Relaxed structures: Pbcm PbO(100) on Cmc21 Si2N2O(100)

1 cell of PbO(100) on 1 of Si2N2O(100), with [001] along [001]; the film is strained by +2.6% and −0.2% in the plane and −0.3% along its normal. The learned potential PET-MAD placed the film on the substrate, for up to three pairs of terminations. DFT then relaxed up to 6 Å on each side of the interface, with the rest of the substrate held and the rest of the film rigid, and the same atoms of each slab alone.

The interface (20 N, 26 O, 16 Pb and 20 Si atoms), relaxed in r2SCAN+rVV10:
82
Lattice="4.8488 0 0 0 5.4893 0 0 0 57.6" pbc="T T F"
O 0.34 1.614 6.816
Si 0.057 1.877 8.284
Si 2.4 3.494 8.843
N 3.216 2.065 8.856
N 0.759 3.452 8.881
N 3.203 4.841 9.374
N 0.746 0.736 9.472
Si 2.412 0.851 9.775
Si 0.031 4.72 9.783
O 2.706 1.145 11.348
O 0.224 4.321 11.348
Si 2.423 0.83 12.917
Si 4.848 4.659 12.917
N 0.749 0.682 13.279
N 3.174 4.807 13.279
N 3.174 2.062 13.856
N 0.749 3.427 13.856
Si 4.848 1.915 14.218
Si 2.423 3.575 14.218
O 0.255 1.574 15.786
O 2.679 3.915 15.786
Si 4.848 1.915 17.354
Si 2.423 3.575 17.354
N 3.174 2.062 17.716
N 0.749 3.427 17.716
N 0.749 0.682 18.293
N 3.174 4.807 18.293
Si 2.423 0.83 18.656
Si 4.848 4.659 18.656
O 2.679 1.171 20.223
O 0.255 4.319 20.223
Si 2.423 0.83 21.791
Si 4.848 4.659 21.791
N 0.749 0.682 22.154
N 3.174 4.807 22.154
N 3.174 2.062 22.73
N 0.749 3.427 22.73
Si 4.848 1.915 23.093
Si 2.423 3.575 23.093
O 0.319 1.609 24.665
O 2.626 3.938 24.652
Si 0.026 1.892 26.242
Si 2.441 3.535 26.21
N 3.185 2.019 26.488
N 0.785 3.392 26.701
N 3.204 4.773 27.094
N 0.801 0.663 27.188
Si 2.505 0.812 27.535
Si 4.841 4.673 27.544
O 3.012 1.106 29.004
Pb 4.259 4.946 30.294
Pb 1.651 2.443 30.476
O 1.577 4.861 30.893
O 3.785 2.996 31.124
O 3.974 0.226 32.297
O 1.53 1.932 32.682
Pb 1.788 5.229 33.02
Pb 4.135 2.319 33.175
Pb 1.759 2.583 36.286
Pb 4.184 5.165 36.285
O 4.185 2.992 36.84
O 1.764 4.755 36.843
O 4.188 0.245 38.44
O 1.761 2.009 38.436
Pb 4.183 2.421 38.991
Pb 1.76 5.324 38.996
Pb 1.759 2.583 42.183
Pb 4.184 5.165 42.182
O 4.185 2.992 42.737
O 1.764 4.755 42.74
O 4.188 0.245 44.337
O 1.761 2.009 44.333
Pb 4.183 2.421 44.889
Pb 1.76 5.324 44.893
Pb 1.781 2.56 48.108
Pb 4.204 5.153 48.106
O 4.189 2.968 48.649
O 1.764 4.745 48.65
O 4.197 0.219 50.26
O 1.772 2.002 50.258
Pb 4.195 2.406 50.797
Pb 1.769 5.303 50.798

The strained slab of Pbcm PbO(100) alone (16 O and 16 Pb atoms), relaxed in r2SCAN+rVV10:
32
Lattice="4.8488 0 0 0 5.4893 0 0 0 33.6" pbc="T T F"
Pb 1.689 2.524 6.59
Pb 4.113 5.122 6.589
O 4.316 2.953 7.16
O 1.891 4.694 7.161
O 4.312 0.21 8.718
O 1.888 1.947 8.72
Pb 4.116 2.38 9.292
Pb 1.691 5.268 9.293
Pb 1.745 2.56 12.512
Pb 4.171 5.143 12.511
O 4.171 2.97 13.066
O 1.75 4.733 13.069
O 4.174 0.222 14.666
O 1.747 1.986 14.662
Pb 4.17 2.398 15.217
Pb 1.746 5.302 15.222
Pb 1.745 2.56 18.409
Pb 4.171 5.143 18.408
O 4.171 2.97 18.963
O 1.75 4.733 18.966
O 4.174 0.222 20.563
O 1.747 1.986 20.559
Pb 4.17 2.398 21.115
Pb 1.746 5.302 21.119
Pb 1.767 2.537 24.334
Pb 4.19 5.13 24.332
O 4.176 2.945 24.875
O 1.75 4.722 24.876
O 4.183 0.196 26.486
O 1.758 1.98 26.484
Pb 4.181 2.383 27.023
Pb 1.755 5.28 27.024
